Relaxed structures from a DFT study of these cases:
- a 2-atom Mo cluster on bare RuO2(110)
- a single Mo adatom on bare RuO2(110)
- a 3-atom Mo cluster on bare RuO2(110)
- a 4-atom Mo cluster on bare RuO2(110)
- a 5-atom Mo cluster on bare RuO2(110)
- a 6-atom Mo cluster on bare RuO2(110)

They can include metastable forms and reference structures, such as a clean host or a free molecule. Learned potentials proposed many of the starting structures, and made any amorphous part.

A slab (Mo3O72Ru36, net moment 5.9 μB), relaxed in RPBE with the first 36 atoms held:
111
Lattice="11.253 0 0 -4.1649 10.4539 0 0 0 27.3" pbc="T T F"
O 0 0 2
O 8.684 1.742 2
O 6.114 3.484 2
O 3.544 5.227 2
O 0.975 6.969 2
O -1.595 8.711 2
O 2.367 0.725 3.229
Ru 4.342 0.871 3.229
Ru 9.968 0.871 3.229
O 6.316 1.017 3.229
O -0.202 2.467 3.229
Ru 1.772 2.613 3.229
Ru 7.399 2.613 3.229
O 3.747 2.759 3.229
O 8.481 4.21 3.229
Ru -0.797 4.356 3.229
Ru 4.829 4.356 3.229
O 1.177 4.502 3.229
O 5.912 5.952 3.229
Ru 2.259 6.098 3.229
Ru 7.886 6.098 3.229
O -1.393 6.244 3.229
O 3.342 7.694 3.229
Ru -0.31 7.84 3.229
Ru 5.316 7.84 3.229
O 7.291 7.986 3.229
O 0.772 9.437 3.229
Ru -2.88 9.582 3.229
Ru 2.747 9.582 3.229
O 4.721 9.728 3.229
O 0 0 4.457
O 8.684 1.742 4.457
O 6.114 3.484 4.457
O 3.544 5.227 4.457
O 0.975 6.969 4.457
O -1.595 8.711 4.457
O 7.879 6.103 5.148
O 4.343 0.87 5.151
O 1.776 2.611 5.153
O -0.794 4.353 5.153
O 5.316 7.84 5.154
O 2.746 9.583 5.151
Ru 5.626 0.001 6.394
O 6.702 1.604 6.425
Ru 3.05 1.747 6.418
Ru 8.674 1.749 6.434
O -0.599 1.881 6.433
Ru 0.498 3.477 6.41
O 8.082 3.631 6.438
O 1.575 5.087 6.433
Ru -2.08 5.226 6.399
O 5.518 5.366 6.447
O -1.003 6.829 6.439
Ru 0.964 6.976 6.434
Ru 6.6 6.97 6.405
O 2.942 7.112 6.437
O 7.689 8.569 6.447
Ru 4.029 8.713 6.414
O 0.369 8.861 6.425
O 5.114 10.316 6.437
O 1.968 0.143 6.453
O 4.14 3.346 6.453
Ru 6.112 3.485 6.483
Ru 3.545 5.229 6.455
Ru -1.596 8.714 6.483
Ru 7.087 10.453 6.456
O -0.792 4.352 7.64
O 4.345 0.869 7.674
O 1.79 2.601 7.677
O 7.88 6.102 7.676
O 5.304 7.848 7.682
O 2.749 9.581 7.683
O 8.622 1.734 8.382
O 3.583 5.251 8.423
O 0.959 7.029 8.382
O 7.08 10.409 8.423
O 6.12 3.467 8.502
O -1.576 8.712 8.502
O -0.225 2.462 9.472
O 1.173 4.525 9.472
Ru 4.379 0.846 9.576
Ru 9.868 0.814 9.584
Ru -0.844 4.387 9.622
Ru 7.844 6.127 9.581
Ru 2.275 6.212 9.584
Ru 5.32 7.838 9.596
Ru 2.723 9.599 9.595
O 3.36 7.745 9.738
O 4.681 9.693 9.738
O 2.428 0.732 9.797
Ru 1.796 2.597 9.773
Ru 7.443 2.636 9.827
O 3.763 2.7 9.797
Ru 4.824 4.319 9.779
O 8.488 4.266 9.768
O 5.876 5.967 9.792
O -1.443 6.216 9.768
Ru -0.315 7.791 9.827
O 7.264 8.014 9.792
Ru -2.848 9.6 9.779
O 6.344 1.006 9.858
O 0.793 9.415 9.858
O 6.144 3.505 10.911
O -1.603 8.676 10.911
O 0.057 0.289 11.066
O 8.934 1.945 11.108
O 3.297 5.066 11.066
O 0.879 6.661 11.108
Mo -0.254 2.187 11.482
Mo 1.418 4.653 11.482
Mo 1.258 2.962 13.036

A slab (Mo4O72Ru36, net moment 2.7 μB), relaxed in PBEsol with the first 36 atoms held:
112
Lattice="11.253 0 0 -4.1649 10.4539 0 0 0 27.3" pbc="T T F"
O 0 0 2
O 8.684 1.742 2
O 6.114 3.484 2
O 3.544 5.227 2
O 0.975 6.969 2
O -1.595 8.711 2
O 2.367 0.725 3.229
Ru 4.342 0.871 3.229
Ru 9.968 0.871 3.229
O 6.316 1.017 3.229
O -0.202 2.467 3.229
Ru 1.772 2.613 3.229
Ru 7.399 2.613 3.229
O 3.747 2.759 3.229
O 8.481 4.21 3.229
Ru -0.797 4.356 3.229
Ru 4.829 4.356 3.229
O 1.177 4.502 3.229
O 5.912 5.952 3.229
Ru 2.259 6.098 3.229
Ru 7.886 6.098 3.229
O -1.393 6.244 3.229
O 3.342 7.694 3.229
Ru -0.31 7.84 3.229
Ru 5.316 7.84 3.229
O 7.291 7.986 3.229
O 0.772 9.437 3.229
Ru -2.88 9.582 3.229
Ru 2.747 9.582 3.229
O 4.721 9.728 3.229
O 0 0 4.457
O 8.684 1.742 4.457
O 6.114 3.484 4.457
O 3.544 5.227 4.457
O 0.975 6.969 4.457
O -1.595 8.711 4.457
O 4.346 0.863 5.108
O 1.766 2.599 5.101
O -0.809 4.343 5.107
O 7.876 6.084 5.106
O 5.299 7.843 5.103
O 2.745 9.583 5.112
Ru 3.065 1.741 6.304
Ru 0.473 3.473 6.313
Ru 9.166 5.215 6.316
Ru 6.587 6.965 6.301
O 7.68 8.562 6.346
Ru 4.022 8.71 6.321
Ru 1.458 10.449 6.335
O 1.974 0.142 6.359
O 6.709 1.602 6.372
Ru 8.678 1.727 6.384
O -0.606 1.865 6.398
O 4.141 3.346 6.366
Ru 6.108 3.48 6.399
O 8.083 3.608 6.386
O 1.573 5.077 6.356
Ru 3.538 5.222 6.408
O 5.505 5.36 6.391
O -1.001 6.829 6.359
Ru 0.975 6.955 6.368
O 2.941 7.1 6.371
Ru -1.606 8.711 6.364
O 0.368 8.84 6.385
O 5.127 10.301 6.38
Ru -4.154 10.438 6.408
O 1.781 2.636 7.48
O -0.763 4.381 7.537
O 7.87 6.111 7.49
O 5.302 7.836 7.535
O 4.355 0.88 7.557
O 2.735 9.583 7.558
O 8.611 1.618 8.338
O 6.06 3.468 8.342
O 1.017 6.907 8.307
O -1.663 8.756 8.32
O 3.519 5.203 8.379
O -4.089 10.375 8.376
O -0.17 2.418 9.248
O 8.485 4.171 9.262
O -1.383 6.221 9.343
Ru -0.263 7.92 9.292
Ru 4.289 0.891 9.438
Ru 1.967 2.571 9.386
Ru 7.84 6.142 9.45
Ru 5.237 7.809 9.403
Ru 2.699 9.55 9.43
Ru 9.937 0.73 9.515
Ru 7.314 2.539 9.534
Ru -0.777 4.278 9.519
O 5.885 5.997 9.54
O 0.761 9.478 9.497
O 6.236 0.962 9.633
O 1.187 4.388 9.584
O 3.27 7.675 9.602
O 7.195 7.956 9.617
Ru 4.837 4.409 9.65
Ru 2.215 6.007 9.652
Ru -2.871 9.466 9.7
O 4.651 9.642 9.671
O 3.807 2.757 9.82
O 2.453 0.613 10.057
O 8.659 1.668 10.821
O 3.547 5.247 10.755
Mo 0.314 1.778 11
O 6.256 3.727 11.043
O 7.066 10.365 11.048
Mo 8.029 4.443 11.123
O 0.707 6.493 11.117
Mo -1.113 6.599 11.207
O -1.926 8.216 11.195
Mo 9.623 2.842 11.912

A slab (Mo4O72Ru36, net moment 3 μB), relaxed in PBEsol with the first 36 atoms held:
112
Lattice="11.253 0 0 -4.1649 10.4539 0 0 0 27.3" pbc="T T F"
O 0 0 2
O 8.684 1.742 2
O 6.114 3.484 2
O 3.544 5.227 2
O 0.975 6.969 2
O -1.595 8.711 2
O 2.367 0.725 3.229
Ru 4.342 0.871 3.229
Ru 9.968 0.871 3.229
O 6.316 1.017 3.229
O -0.202 2.467 3.229
Ru 1.772 2.613 3.229
Ru 7.399 2.613 3.229
O 3.747 2.759 3.229
O 8.481 4.21 3.229
Ru -0.797 4.356 3.229
Ru 4.829 4.356 3.229
O 1.177 4.502 3.229
O 5.912 5.952 3.229
Ru 2.259 6.098 3.229
Ru 7.886 6.098 3.229
O -1.393 6.244 3.229
O 3.342 7.694 3.229
Ru -0.31 7.84 3.229
Ru 5.316 7.84 3.229
O 7.291 7.986 3.229
O 0.772 9.437 3.229
Ru -2.88 9.582 3.229
Ru 2.747 9.582 3.229
O 4.721 9.728 3.229
O 0 0 4.457
O 8.684 1.742 4.457
O 6.114 3.484 4.457
O 3.544 5.227 4.457
O 0.975 6.969 4.457
O -1.595 8.711 4.457
O 4.34 0.878 5.112
O 1.757 2.621 5.112
O -0.812 4.356 5.116
O 7.884 6.091 5.122
O 5.329 7.833 5.111
O 2.766 9.579 5.109
Ru 3.045 1.752 6.315
Ru 0.477 3.49 6.328
Ru 9.163 5.223 6.343
Ru 6.607 6.965 6.341
Ru -1.593 8.703 6.334
Ru 4.045 8.704 6.326
O 0.38 8.847 6.348
Ru 1.476 10.449 6.308
O 1.971 0.135 6.367
O 6.723 1.604 6.379
Ru 8.698 1.737 6.409
O -0.595 1.88 6.371
O 4.139 3.354 6.372
Ru 6.108 3.489 6.361
O 8.092 3.616 6.38
O 1.574 5.086 6.366
Ru 3.541 5.229 6.402
O 5.504 5.368 6.374
O -0.994 6.82 6.35
Ru 0.98 6.963 6.386
O 2.946 7.111 6.37
O 7.686 8.576 6.37
O 5.126 10.309 6.384
Ru -4.162 10.452 6.413
O 4.338 0.865 7.491
O 2.773 9.572 7.524
O 1.724 2.639 7.556
O -0.796 4.362 7.569
O 7.886 6.091 7.59
O 5.329 7.836 7.566
O -1.623 8.63 8.228
O 6.199 3.562 8.279
O 0.963 6.936 8.307
O 11.234 0.036 8.371
O 8.787 1.749 8.377
O 3.512 5.312 8.362
O 6.397 1 9.291
O 3.762 2.793 9.281
O 0.83 9.435 9.344
O 2.417 0.762 9.427
Ru 4.415 0.883 9.434
Ru 5.386 7.839 9.445
Ru 1.774 2.675 9.453
Ru 7.393 2.735 9.489
Ru -0.775 4.372 9.458
Ru 4.926 4.398 9.548
Ru 7.91 6.109 9.482
Ru 2.262 6.159 9.542
Ru -0.413 7.846 9.482
Ru -2.768 9.473 9.49
Ru 2.84 9.534 9.513
Ru 10.017 0.877 9.618
O 1.181 4.549 9.598
O -1.398 6.231 9.641
O 7.343 7.968 9.632
O 4.792 9.693 9.634
O -0.193 2.514 9.651
O 8.514 4.25 9.687
O 5.952 5.972 9.733
O 3.422 7.684 9.655
O 8.452 1.519 10.916
O 1.033 7.435 10.993
O 0.505 0.106 11.086
Mo 6.624 1.11 11.232
Mo 4.516 2.683 11.174
Mo 0.579 9.248 11.278
Mo 2.339 0.331 11.372
O 2.612 2.263 11.555
O 5.655 2.014 12.586
O -0.663 9.902 12.58

A slab (Mo4O72Ru36, net moment 3.8 μB), relaxed in PBEsol with the first 36 atoms held:
112
Lattice="11.253 0 0 -4.1649 10.4539 0 0 0 27.3" pbc="T T F"
O 0 0 2
O 8.684 1.742 2
O 6.114 3.484 2
O 3.544 5.227 2
O 0.975 6.969 2
O -1.595 8.711 2
O 2.367 0.725 3.229
Ru 4.342 0.871 3.229
Ru 9.968 0.871 3.229
O 6.316 1.017 3.229
O -0.202 2.467 3.229
Ru 1.772 2.613 3.229
Ru 7.399 2.613 3.229
O 3.747 2.759 3.229
O 8.481 4.21 3.229
Ru -0.797 4.356 3.229
Ru 4.829 4.356 3.229
O 1.177 4.502 3.229
O 5.912 5.952 3.229
Ru 2.259 6.098 3.229
Ru 7.886 6.098 3.229
O -1.393 6.244 3.229
O 3.342 7.694 3.229
Ru -0.31 7.84 3.229
Ru 5.316 7.84 3.229
O 7.291 7.986 3.229
O 0.772 9.437 3.229
Ru -2.88 9.582 3.229
Ru 2.747 9.582 3.229
O 4.721 9.728 3.229
O 0 0 4.457
O 8.684 1.742 4.457
O 6.114 3.484 4.457
O 3.544 5.227 4.457
O 0.975 6.969 4.457
O -1.595 8.711 4.457
O 4.337 0.875 5.106
O 1.775 2.613 5.11
O -0.788 4.341 5.101
O 7.875 6.085 5.104
O 5.305 7.829 5.109
O 2.737 9.57 5.106
Ru 5.625 0.002 6.309
Ru 3.055 1.742 6.328
Ru 0.492 3.476 6.319
Ru 9.172 5.215 6.298
O -1.001 6.821 6.343
Ru 6.592 6.963 6.316
Ru 4.024 8.697 6.322
O 1.964 0.133 6.379
O 6.716 1.598 6.371
Ru 8.682 1.734 6.41
O -0.604 1.875 6.37
O 4.146 3.342 6.37
Ru 6.113 3.477 6.402
O 8.083 3.613 6.388
O 1.561 5.091 6.376
Ru 3.534 5.218 6.387
O 5.501 5.359 6.385
Ru 0.959 6.972 6.407
O 2.933 7.098 6.396
O 7.688 8.569 6.355
Ru -1.594 8.704 6.364
O 0.375 8.852 6.36
O 5.111 10.31 6.36
Ru 7.078 10.45 6.37
O 4.346 0.885 7.547
O -0.794 4.347 7.529
O 7.904 6.086 7.488
O 5.338 7.884 7.543
O 2.754 9.597 7.504
O 1.779 2.615 7.559
O 11.196 0.022 8.303
O 6.116 3.424 8.337
O 3.461 5.12 8.339
O -1.554 8.667 8.301
O 8.681 1.702 8.371
O 0.892 6.994 8.364
O 5.904 5.937 9.27
O 3.334 7.683 9.267
O 7.301 7.983 9.337
Ru -2.823 9.665 9.318
Ru 4.318 0.879 9.42
Ru 1.74 2.594 9.436
Ru -0.802 4.285 9.396
Ru 7.968 6.072 9.45
O 2.38 0.764 9.503
O 8.531 4.188 9.542
Ru 4.797 4.265 9.532
Ru 2.159 6.03 9.528
Ru 5.287 7.825 9.526
Ru 2.687 9.677 9.457
Ru 9.918 0.802 9.643
O -0.204 2.414 9.594
Ru 7.44 2.608 9.632
O 3.706 2.712 9.639
O -1.36 6.164 9.631
O 0.67 9.486 9.643
O 4.664 9.69 9.604
O 6.272 1.032 9.733
O 1.115 4.442 9.686
Ru -0.394 7.837 9.652
O 8.684 1.721 10.747
O 3.531 5.227 10.815
O 6.28 3.665 11.021
Mo 6.332 5.578 11.127
O 0.958 7.032 11.055
Mo 2.637 7.905 11.053
O -1.914 8.284 11.134
O 6.783 10.047 11.099
Mo 7.521 8.373 11.204
Mo 4.326 6.475 11.976

A slab (Mo4O72Ru36, net moment 4 μB), relaxed in PBEsol with the first 36 atoms held:
112
Lattice="11.253 0 0 -4.1649 10.4539 0 0 0 27.3" pbc="T T F"
O 0 0 2
O 8.684 1.742 2
O 6.114 3.484 2
O 3.544 5.227 2
O 0.975 6.969 2
O -1.595 8.711 2
O 2.367 0.725 3.229
Ru 4.342 0.871 3.229
Ru 9.968 0.871 3.229
O 6.316 1.017 3.229
O -0.202 2.467 3.229
Ru 1.772 2.613 3.229
Ru 7.399 2.613 3.229
O 3.747 2.759 3.229
O 8.481 4.21 3.229
Ru -0.797 4.356 3.229
Ru 4.829 4.356 3.229
O 1.177 4.502 3.229
O 5.912 5.952 3.229
Ru 2.259 6.098 3.229
Ru 7.886 6.098 3.229
O -1.393 6.244 3.229
O 3.342 7.694 3.229
Ru -0.31 7.84 3.229
Ru 5.316 7.84 3.229
O 7.291 7.986 3.229
O 0.772 9.437 3.229
Ru -2.88 9.582 3.229
Ru 2.747 9.582 3.229
O 4.721 9.728 3.229
O 0 0 4.457
O 8.684 1.742 4.457
O 6.114 3.484 4.457
O 3.544 5.227 4.457
O 0.975 6.969 4.457
O -1.595 8.711 4.457
O 4.346 0.862 5.107
O 1.766 2.598 5.1
O -0.81 4.342 5.106
O 7.875 6.082 5.106
O 5.299 7.843 5.102
O 2.744 9.583 5.112
Ru 3.065 1.739 6.303
Ru 0.472 3.474 6.31
Ru 9.165 5.213 6.315
Ru 6.588 6.965 6.3
O 7.681 8.561 6.345
Ru 4.021 8.709 6.32
Ru 1.458 10.449 6.334
O 1.973 0.141 6.356
O 6.709 1.602 6.371
Ru 8.678 1.726 6.386
O -0.606 1.864 6.396
O 4.142 3.345 6.364
Ru 6.108 3.479 6.401
O 8.082 3.607 6.385
O 1.573 5.077 6.355
Ru 3.538 5.221 6.411
O 5.505 5.36 6.391
O -1.003 6.828 6.359
Ru 0.973 6.955 6.372
O 2.94 7.099 6.372
Ru -1.606 8.711 6.365
O 0.369 8.841 6.384
O 5.127 10.3 6.378
Ru -4.154 10.437 6.409
O 1.782 2.638 7.474
O -0.765 4.379 7.536
O 7.869 6.109 7.491
O 5.302 7.835 7.532
O 4.355 0.879 7.557
O 2.733 9.582 7.555
O 8.61 1.617 8.337
O 6.06 3.467 8.341
O 1.016 6.901 8.309
O -1.665 8.763 8.318
O 3.523 5.2 8.378
O -4.088 10.371 8.373
O -0.166 2.41 9.241
O 8.487 4.165 9.262
O -1.377 6.215 9.348
Ru -0.269 7.922 9.285
Ru 4.277 0.894 9.443
Ru 1.983 2.571 9.374
Ru 5.24 7.808 9.402
Ru 2.69 9.552 9.428
Ru 9.937 0.725 9.511
Ru 7.311 2.537 9.533
Ru -0.774 4.268 9.521
O 5.889 5.998 9.537
Ru 7.846 6.138 9.452
O 0.753 9.478 9.485
O 6.226 0.965 9.621
O 1.191 4.384 9.582
Ru 4.843 4.413 9.65
Ru 2.22 6.005 9.647
O 3.273 7.676 9.59
O 7.201 7.953 9.611
Ru -2.87 9.464 9.702
O 4.644 9.638 9.655
O 3.815 2.76 9.827
O 2.449 0.622 10.128
O 8.668 1.676 10.81
O 3.553 5.253 10.755
Mo 0.343 1.743 10.974
O 6.268 3.744 11.042
O 7.054 10.34 11.038
Mo 8.047 4.445 11.126
O 0.704 6.504 11.104
Mo -1.116 6.609 11.21
O -1.939 8.213 11.221
Mo 9.648 2.837 11.894

A slab (Mo4O72Ru36, net moment 2.5 μB), relaxed in PBEsol with the first 36 atoms held:
112
Lattice="11.253 0 0 -4.1649 10.4539 0 0 0 27.3" pbc="T T F"
O 0 0 2
O 8.684 1.742 2
O 6.114 3.484 2
O 3.544 5.227 2
O 0.975 6.969 2
O -1.595 8.711 2
O 2.367 0.725 3.229
Ru 4.342 0.871 3.229
Ru 9.968 0.871 3.229
O 6.316 1.017 3.229
O -0.202 2.467 3.229
Ru 1.772 2.613 3.229
Ru 7.399 2.613 3.229
O 3.747 2.759 3.229
O 8.481 4.21 3.229
Ru -0.797 4.356 3.229
Ru 4.829 4.356 3.229
O 1.177 4.502 3.229
O 5.912 5.952 3.229
Ru 2.259 6.098 3.229
Ru 7.886 6.098 3.229
O -1.393 6.244 3.229
O 3.342 7.694 3.229
Ru -0.31 7.84 3.229
Ru 5.316 7.84 3.229
O 7.291 7.986 3.229
O 0.772 9.437 3.229
Ru -2.88 9.582 3.229
Ru 2.747 9.582 3.229
O 4.721 9.728 3.229
O 0 0 4.457
O 8.684 1.742 4.457
O 6.114 3.484 4.457
O 3.544 5.227 4.457
O 0.975 6.969 4.457
O -1.595 8.711 4.457
O 4.346 0.888 5.112
O 1.783 2.624 5.113
O -0.775 4.354 5.107
O 7.894 6.091 5.098
O 5.31 7.843 5.1
O 2.739 9.602 5.103
Ru 5.626 0.015 6.32
Ru 3.059 1.749 6.331
Ru 0.498 3.488 6.322
Ru -2.079 5.224 6.305
Ru 6.608 6.964 6.291
Ru 4.025 8.716 6.298
Ru 0.002 0.008 6.375
O 1.972 0.146 6.357
O 6.725 1.614 6.405
Ru 8.695 1.745 6.415
O -0.595 1.889 6.354
O 4.149 3.355 6.397
Ru 6.119 3.49 6.41
O 8.088 3.623 6.374
O 1.577 5.101 6.397
Ru 3.547 5.234 6.408
O 5.516 5.367 6.365
O -0.997 6.837 6.372
Ru 0.972 6.981 6.407
O 2.943 7.113 6.374
O 7.693 8.578 6.359
Ru -1.592 8.718 6.379
O 0.377 8.86 6.357
O 5.123 10.318 6.371
O -0.799 4.346 7.537
O 7.904 6.08 7.496
O 5.314 7.841 7.471
O 2.741 9.601 7.531
O 4.333 0.882 7.557
O 1.78 2.611 7.565
O 0.021 0.095 8.289
O 3.53 5.246 8.343
O -1.535 8.78 8.296
O 8.745 1.758 8.372
O 6.156 3.494 8.357
O 0.965 7.03 8.357
O 7.29 8.071 9.212
O 5.907 6.029 9.33
Ru 4.354 0.919 9.431
Ru 1.79 2.656 9.444
Ru -0.74 4.384 9.41
Ru 5.266 7.965 9.42
Ru 2.697 9.645 9.402
Ru 4.806 4.338 9.55
O 1.196 4.521 9.549
O -1.355 6.239 9.545
Ru 7.927 6.171 9.499
Ru -2.816 9.71 9.456
O 2.412 0.81 9.618
Ru 10.009 0.853 9.633
O 6.306 1.055 9.563
O -0.142 2.497 9.648
Ru 7.454 2.61 9.618
O 3.741 2.762 9.618
Ru 2.235 6.155 9.607
O 3.301 7.798 9.58
Ru -0.319 7.864 9.614
O 0.744 9.505 9.625
O 4.664 9.764 9.571
O 8.571 4.257 9.75
O 8.711 1.718 10.704
O 0.954 6.991 10.696
O 6.236 3.65 10.884
O -1.823 8.511 10.878
O 7.011 10.053 10.877
O 3.507 5.291 10.986
Mo 5.134 6.278 11.15
Mo 7.534 8.063 11.196
Mo 7.392 5.087 11.579
Mo 6.657 6.694 13.071

A slab (Mo4O72Ru36, net moment 4.3 μB), relaxed in PBEsol with the first 36 atoms held:
112
Lattice="11.253 0 0 -4.1649 10.4539 0 0 0 27.3" pbc="T T F"
O 0 0 2
O 8.684 1.742 2
O 6.114 3.484 2
O 3.544 5.227 2
O 0.975 6.969 2
O -1.595 8.711 2
O 2.367 0.725 3.229
Ru 4.342 0.871 3.229
Ru 9.968 0.871 3.229
O 6.316 1.017 3.229
O -0.202 2.467 3.229
Ru 1.772 2.613 3.229
Ru 7.399 2.613 3.229
O 3.747 2.759 3.229
O 8.481 4.21 3.229
Ru -0.797 4.356 3.229
Ru 4.829 4.356 3.229
O 1.177 4.502 3.229
O 5.912 5.952 3.229
Ru 2.259 6.098 3.229
Ru 7.886 6.098 3.229
O -1.393 6.244 3.229
O 3.342 7.694 3.229
Ru -0.31 7.84 3.229
Ru 5.316 7.84 3.229
O 7.291 7.986 3.229
O 0.772 9.437 3.229
Ru -2.88 9.582 3.229
Ru 2.747 9.582 3.229
O 4.721 9.728 3.229
O 0 0 4.457
O 8.684 1.742 4.457
O 6.114 3.484 4.457
O 3.544 5.227 4.457
O 0.975 6.969 4.457
O -1.595 8.711 4.457
O 4.341 0.878 5.111
O 1.758 2.623 5.112
O -0.81 4.359 5.115
O 7.884 6.092 5.12
O 5.33 7.834 5.11
O 2.766 9.581 5.108
Ru 3.045 1.752 6.315
Ru 0.478 3.488 6.327
Ru 9.163 5.223 6.341
O -0.995 6.82 6.349
Ru 6.607 6.967 6.34
Ru -1.592 8.704 6.337
Ru 4.044 8.704 6.323
O 0.381 8.848 6.35
Ru 1.476 10.45 6.308
O 1.972 0.136 6.369
O 6.723 1.605 6.38
Ru 8.698 1.737 6.412
O -0.595 1.879 6.371
O 4.138 3.355 6.375
Ru 6.108 3.49 6.362
O 8.092 3.617 6.379
O 1.574 5.086 6.371
Ru 3.541 5.23 6.404
O 5.504 5.369 6.371
Ru 0.979 6.963 6.389
O 2.946 7.112 6.37
O 7.687 8.576 6.373
O 5.127 10.31 6.39
Ru -4.161 10.451 6.418
O 4.342 0.871 7.492
O 2.773 9.575 7.523
O 1.725 2.636 7.556
O -0.797 4.359 7.565
O 7.887 6.092 7.586
O 5.327 7.835 7.562
O -1.616 8.64 8.228
O 6.196 3.559 8.274
O 0.965 6.939 8.304
O 11.237 0.031 8.37
O 8.784 1.755 8.373
O 3.514 5.312 8.354
O 6.397 1.002 9.292
O 3.761 2.796 9.287
O 2.417 0.763 9.445
Ru 4.414 0.885 9.439
Ru 5.382 7.841 9.44
O 0.829 9.438 9.356
Ru 1.772 2.675 9.452
Ru 7.391 2.737 9.487
Ru -0.773 4.373 9.455
Ru 4.93 4.401 9.543
Ru 7.913 6.11 9.483
Ru 2.265 6.153 9.537
Ru -0.409 7.845 9.479
Ru -2.769 9.472 9.49
Ru 2.84 9.534 9.511
Ru 10.014 0.876 9.61
O -0.195 2.512 9.639
O 1.18 4.548 9.592
O -1.397 6.23 9.62
O 7.341 7.966 9.61
O 4.79 9.696 9.627
O 8.515 4.252 9.671
O 5.959 5.974 9.704
O 3.42 7.684 9.65
O 8.454 1.524 10.902
O 1.027 7.434 11.005
O 0.52 0.091 11.108
Mo 6.629 1.106 11.233
Mo 4.535 2.674 11.171
Mo 0.572 9.239 11.288
Mo 2.341 0.336 11.39
O 2.625 2.255 11.567
O 5.666 2.002 12.592
O -0.666 9.894 12.594

A slab (Mo4O72Ru36, net moment 5.5 μB), relaxed in r2SCAN+rVV10 with the first 36 atoms held:
112
Lattice="11.253 0 0 -4.1649 10.4539 0 0 0 27.3" pbc="T T F"
O 0 0 2
O 8.684 1.742 2
O 6.114 3.484 2
O 3.544 5.227 2
O 0.975 6.969 2
O -1.595 8.711 2
O 2.367 0.725 3.229
Ru 4.342 0.871 3.229
Ru 9.968 0.871 3.229
O 6.316 1.017 3.229
O -0.202 2.467 3.229
Ru 1.772 2.613 3.229
Ru 7.399 2.613 3.229
O 3.747 2.759 3.229
O 8.481 4.21 3.229
Ru -0.797 4.356 3.229
Ru 4.829 4.356 3.229
O 1.177 4.502 3.229
O 5.912 5.952 3.229
Ru 2.259 6.098 3.229
Ru 7.886 6.098 3.229
O -1.393 6.244 3.229
O 3.342 7.694 3.229
Ru -0.31 7.84 3.229
Ru 5.316 7.84 3.229
O 7.291 7.986 3.229
O 0.772 9.437 3.229
Ru -2.88 9.582 3.229
Ru 2.747 9.582 3.229
O 4.721 9.728 3.229
O 0 0 4.457
O 8.684 1.742 4.457
O 6.114 3.484 4.457
O 3.544 5.227 4.457
O 0.975 6.969 4.457
O -1.595 8.711 4.457
O 4.343 0.877 5.1
O 1.776 2.615 5.103
O -0.788 4.349 5.096
O 7.884 6.093 5.099
O 5.311 7.838 5.1
O 2.74 9.578 5.101
Ru 5.629 0.003 6.323
Ru 3.062 1.746 6.338
Ru 0.492 3.483 6.326
Ru -2.081 5.228 6.314
Ru 6.597 6.972 6.327
Ru 4.032 8.7 6.332
Ru 11.246 0.006 6.387
O 1.974 0.148 6.39
O 6.714 1.595 6.39
Ru 8.685 1.742 6.424
O -0.599 1.895 6.373
O 4.144 3.339 6.388
Ru 6.118 3.485 6.421
O 8.093 3.629 6.39
O 1.561 5.086 6.399
Ru 3.539 5.223 6.411
O 5.513 5.375 6.391
O -0.999 6.823 6.368
Ru 0.966 6.977 6.429
O 2.946 7.109 6.4
O 7.687 8.573 6.374
Ru -1.591 8.711 6.385
O 0.382 8.862 6.373
O 5.109 10.312 6.378
O 7.905 6.101 7.514
O 2.752 9.579 7.528
O 4.353 0.888 7.588
O 1.778 2.621 7.593
O -0.796 4.355 7.564
O 5.343 7.893 7.555
O -0.026 0.071 8.321
O -1.543 8.707 8.335
O 8.688 1.739 8.401
O 6.142 3.451 8.353
O 3.484 5.15 8.369
O 0.921 7.011 8.395
O 5.929 5.977 9.288
O 3.354 7.727 9.277
O 7.316 8.018 9.331
Ru 4.33 0.91 9.444
Ru 1.752 2.649 9.448
Ru -0.77 4.306 9.422
Ru -2.819 9.71 9.365
Ru 7.981 6.103 9.472
Ru 5.308 7.868 9.532
Ru 2.711 9.718 9.451
O 2.391 0.8 9.647
O 8.555 4.224 9.603
Ru 4.82 4.3 9.572
Ru 2.2 6.057 9.576
O -1.336 6.182 9.647
O 4.685 9.734 9.592
Ru 9.932 0.831 9.673
O -0.189 2.435 9.724
Ru 7.443 2.641 9.694
O 3.726 2.75 9.7
Ru -0.361 7.854 9.666
O 0.685 9.504 9.706
O 6.285 1.05 9.781
O 1.136 4.486 9.8
O 8.668 1.76 10.808
O 3.469 5.11 10.958
O 6.268 3.628 11.084
Mo 6.351 5.555 11.138
O 0.978 7.045 11.103
Mo 2.648 7.921 11.064
O -1.883 8.356 11.133
Mo 7.546 8.407 11.2
O 6.772 10.05 11.183
Mo 4.317 6.422 11.994
